Relaxed surfaces of ScCd2Ag3Sn12Te18 (P2/m)

Miller indices refer to the conventional cell with roughly a = 10.7 Å, b = 13.1 Å, c = 7.6 Å, beta = 90.1°. A slab's termination, or an adsorbate's site, needn't be the most stable one. Unless it was free, the lattice is the bulk crystal's, which may come from another functional.

A (101) slab (6 Ag, 4 Cd, 2 Sc, 24 Sn and 36 Te atoms), relaxed in RPBE with the first 36 atoms held:
72
Lattice="13.4092 0 0 0 13.4676 0 0 0 24.6895" pbc="T T F"
Te 11.061 6.734 10.738
Sn 4.479 0 10.781
Sc 8.898 0 10.806
Sn 13.317 0 10.831
Te 6.807 2.15 10.825
Te 10.989 2.15 10.788
Te 2.194 2.253 10.806
Sn 4.446 4.496 10.836
Cd 8.898 4.523 10.806
Sn 13.351 4.496 10.776
Te 2.194 6.734 10.806
Cd 8.898 8.944 10.806
Sn 4.446 8.972 10.836
Sn 13.351 8.972 10.776
Te 2.194 11.215 10.806
Te 6.807 11.318 10.825
Te 10.989 11.318 10.788
Te 6.736 6.734 10.874
Te 8.762 0 13.815
Sn 10.988 2.249 13.921
Te 8.741 4.479 13.91
Sn 11.011 6.734 13.884
Te 8.741 8.989 13.91
Sn 10.988 11.219 13.921
Te 13.347 0 13.989
Ag 6.643 2.27 13.989
Te 13.347 4.495 13.989
Ag 6.643 6.734 13.989
Te 13.347 8.973 13.989
Ag 6.643 11.198 13.989
Sn 2.298 2.249 14.057
Te 4.545 4.479 14.068
Sn 2.274 6.734 14.094
Te 4.545 8.989 14.068
Sn 2.298 11.219 14.057
Te 4.523 0 14.162
Te 13.249 4.508 7.645
Te 13.249 8.959 7.645
Te 4.428 0 7.698
Te 13.21 0 7.665
Te 4.454 4.508 7.664
Te 4.454 8.959 7.664
Te 9.068 0 7.839
Sn 2.134 2.235 7.792
Sn 6.899 2.24 7.83
Ag 11.285 2.305 7.831
Te 9.108 4.463 7.789
Sn 2.21 6.734 7.771
Ag 11.245 6.734 7.79
Te 9.108 9.004 7.789
Sn 2.134 11.233 7.792
Sn 6.899 11.228 7.83
Ag 11.285 11.163 7.831
Sn 6.824 6.734 7.872
Sn 8.582 0 16.929
Sn 8.696 4.535 16.939
Sn 8.696 8.933 16.939
Sc 4.512 0 16.957
Sn 13.22 0 16.994
Cd 4.226 4.524 16.991
Sn 13.163 4.468 17
Cd 4.226 8.944 16.991
Sn 13.163 8.999 17
Te 6.521 6.734 17.15
Te 2.444 2.126 17.229
Te 11.075 2.237 17.184
Te 11.034 6.734 17.209
Te 11.075 11.23 17.184
Te 2.444 11.342 17.229
Te 2.302 6.734 17.291
Te 6.491 2.137 17.443
Te 6.491 11.331 17.443

A (101) slab (6 Ag, 4 Cd, 2 Sc, 24 Sn and 36 Te atoms), relaxed in RPBE with the first 36 atoms held:
72
Lattice="13.4092 0 0 0 13.4676 0 0 0 24.6895" pbc="T T F"
Te 4.428 0 6.448
Te 13.21 0 6.415
Te 4.454 4.508 6.414
Te 13.249 4.508 6.395
Te 4.454 8.959 6.414
Te 13.249 8.959 6.395
Sn 2.134 2.235 6.542
Te 9.108 4.463 6.539
Sn 2.21 6.734 6.521
Ag 11.245 6.734 6.54
Te 9.108 9.004 6.539
Sn 2.134 11.233 6.542
Te 9.068 0 6.589
Sn 6.899 2.24 6.58
Ag 11.285 2.305 6.581
Sn 6.824 6.734 6.622
Sn 6.899 11.228 6.58
Ag 11.285 11.163 6.581
Sn 4.479 0 9.531
Te 10.989 2.15 9.538
Sn 13.351 4.496 9.526
Te 11.061 6.734 9.488
Sn 13.351 8.972 9.526
Te 10.989 11.318 9.538
Sc 8.898 0 9.556
Sn 13.317 0 9.581
Te 6.807 2.15 9.575
Te 2.194 2.253 9.556
Sn 4.446 4.496 9.586
Cd 8.898 4.523 9.556
Te 2.194 6.734 9.556
Te 6.736 6.734 9.624
Cd 8.898 8.944 9.556
Sn 4.446 8.972 9.586
Te 2.194 11.215 9.556
Te 6.807 11.318 9.575
Te 8.738 0 12.724
Sn 11.11 6.734 12.836
Te 4.603 0 12.934
Te 13.346 0 12.932
Sn 11.15 2.234 12.942
Te 8.684 4.444 12.939
Te 4.543 4.493 12.922
Te 13.326 4.51 12.931
Te 4.543 8.975 12.922
Te 8.684 9.023 12.939
Te 13.326 8.958 12.931
Sn 11.15 11.234 12.942
Sn 2.481 2.258 13.127
Sn 2.47 6.734 13.145
Sn 2.481 11.21 13.127
Ag 7.161 2.153 13.948
Ag 7.161 11.315 13.948
Ag 7.419 6.734 14.157
Sc 4.508 0 15.74
Sn 8.998 0 15.825
Cd 5.033 4.476 15.785
Cd 5.033 8.992 15.785
Sn 0.231 0 15.904
Sn 9.029 4.371 15.93
Sn 0.055 4.643 15.909
Sn 0.055 8.824 15.909
Sn 9.029 9.097 15.93
Te 2.471 2.116 16.147
Te 11.13 2.204 16.084
Te 2.299 6.734 16.137
Te 11.129 6.734 16.102
Te 11.13 11.263 16.084
Te 2.471 11.352 16.147
Te 6.419 2.066 16.667
Te 6.419 11.402 16.667
Te 6.464 6.734 16.806

A (101) slab with CO added as an adsorbate (6 Ag, 1 C, 4 Cd, 1 O, 2 Sc, 24 Sn and 36 Te atoms), relaxed in RPBE with the first 36 atoms held:
74
Lattice="13.4092 0 0 0 13.4676 0 0 0 24.6895" pbc="T T F"
Te 4.428 0 6.448
Te 13.21 0 6.415
Te 4.454 4.508 6.414
Te 13.249 4.508 6.395
Te 4.454 8.959 6.414
Te 13.249 8.959 6.395
Sn 2.134 2.235 6.542
Te 9.108 4.463 6.539
Sn 2.21 6.734 6.521
Ag 11.245 6.734 6.54
Te 9.108 9.004 6.539
Sn 2.134 11.233 6.542
Te 9.068 0 6.589
Sn 6.899 2.24 6.58
Ag 11.285 2.305 6.581
Sn 6.824 6.734 6.622
Sn 6.899 11.228 6.58
Ag 11.285 11.163 6.581
Sn 4.479 0 9.531
Te 10.989 2.15 9.538
Sn 13.351 4.496 9.526
Te 11.061 6.734 9.488
Sn 13.351 8.972 9.526
Te 10.989 11.318 9.538
Sc 8.898 0 9.556
Sn 13.317 0 9.581
Te 6.807 2.15 9.575
Te 2.194 2.253 9.556
Sn 4.446 4.496 9.586
Cd 8.898 4.523 9.556
Te 2.194 6.734 9.556
Te 6.736 6.734 9.624
Cd 8.898 8.944 9.556
Sn 4.446 8.972 9.586
Te 2.194 11.215 9.556
Te 6.807 11.318 9.575
Te 8.837 0 12.652
Sn 10.975 2.206 12.843
Te 8.791 4.514 12.82
Sn 10.971 6.734 12.793
Te 8.791 8.954 12.82
Sn 10.975 11.261 12.843
Te 4.65 4.579 12.852
Te 4.65 8.889 12.852
Te 0.044 0 13.001
Te 4.596 0 12.959
Te 0.019 4.474 12.986
Te 0.019 8.994 12.986
Sn 2.363 2.288 13.207
Sn 2.217 6.734 13.244
Sn 2.363 11.179 13.207
Ag 6.719 6.734 13.625
Ag 5.929 2.35 14.026
Ag 5.929 11.118 14.026
Sn 8.724 0 15.761
Sn 8.78 4.473 15.792
Sn 8.78 8.995 15.792
Sc 4.632 0 15.893
Sn 13.243 0 15.937
Sn 13.19 4.507 15.928
Cd 4.309 4.672 15.852
Cd 4.309 8.796 15.852
Sn 13.19 8.961 15.928
Te 11.052 2.243 16.057
Te 11.029 6.734 16.068
Te 11.052 11.225 16.057
Te 2.577 2.203 16.218
Te 2.577 11.264 16.218
Te 2.187 6.734 16.303
Te 6.381 6.734 16.516
Te 6.665 2.074 16.684
Te 6.665 11.394 16.684
C 4.425 0 18.22
O 4.332 0 19.364

A (101) slab (6 Ag, 4 Cd, 2 Sc, 24 Sn and 36 Te atoms), relaxed in RPBE with the first 36 atoms held:
72
Lattice="13.4092 0 0 0 13.4676 0 0 0 24.6895" pbc="T T F"
Te 4.428 0 6.448
Te 13.21 0 6.415
Te 4.454 4.508 6.414
Te 13.249 4.508 6.395
Te 4.454 8.959 6.414
Te 13.249 8.959 6.395
Sn 2.134 2.235 6.542
Te 9.108 4.463 6.539
Sn 2.21 6.734 6.521
Ag 11.245 6.734 6.54
Te 9.108 9.004 6.539
Sn 2.134 11.233 6.542
Te 9.068 0 6.589
Sn 6.899 2.24 6.58
Ag 11.285 2.305 6.581
Sn 6.824 6.734 6.622
Sn 6.899 11.228 6.58
Ag 11.285 11.163 6.581
Sn 4.479 0 9.531
Te 10.989 2.15 9.538
Sn 13.351 4.496 9.526
Te 11.061 6.734 9.488
Sn 13.351 8.972 9.526
Te 10.989 11.318 9.538
Sc 8.898 0 9.556
Sn 13.317 0 9.581
Te 6.807 2.15 9.575
Te 2.194 2.253 9.556
Sn 4.446 4.496 9.586
Cd 8.898 4.523 9.556
Te 2.194 6.734 9.556
Te 6.736 6.734 9.624
Cd 8.898 8.944 9.556
Sn 4.446 8.972 9.586
Te 2.194 11.215 9.556
Te 6.807 11.318 9.575
Te 8.837 0 12.655
Te 8.76 4.49 12.842
Sn 10.959 6.734 12.819
Te 8.76 8.977 12.842
Te 4.621 0 12.942
Sn 10.983 2.207 12.857
Te 4.632 4.569 12.851
Te 4.632 8.899 12.851
Sn 10.983 11.261 12.857
Te 0.035 0 13.003
Te 0.004 4.482 12.995
Te 0.004 8.986 12.995
Sn 2.366 2.295 13.213
Sn 2.21 6.734 13.248
Sn 2.366 11.172 13.213
Ag 6.713 6.734 13.614
Ag 6.09 2.377 13.917
Ag 6.09 11.091 13.917
Sc 4.656 0 15.767
Sn 8.722 0 15.766
Sn 8.754 4.469 15.819
Cd 4.296 4.657 15.842
Cd 4.296 8.81 15.842
Sn 8.754 8.998 15.819
Sn 13.254 0 15.941
Sn 13.178 4.514 15.943
Sn 13.178 8.954 15.943
Te 11.061 2.242 16.064
Te 11.027 6.734 16.073
Te 11.061 11.226 16.064
Te 2.622 2.159 16.225
Te 2.622 11.308 16.225
Te 2.201 6.734 16.305
Te 6.389 6.734 16.502
Te 6.637 2.042 16.638
Te 6.637 11.426 16.638
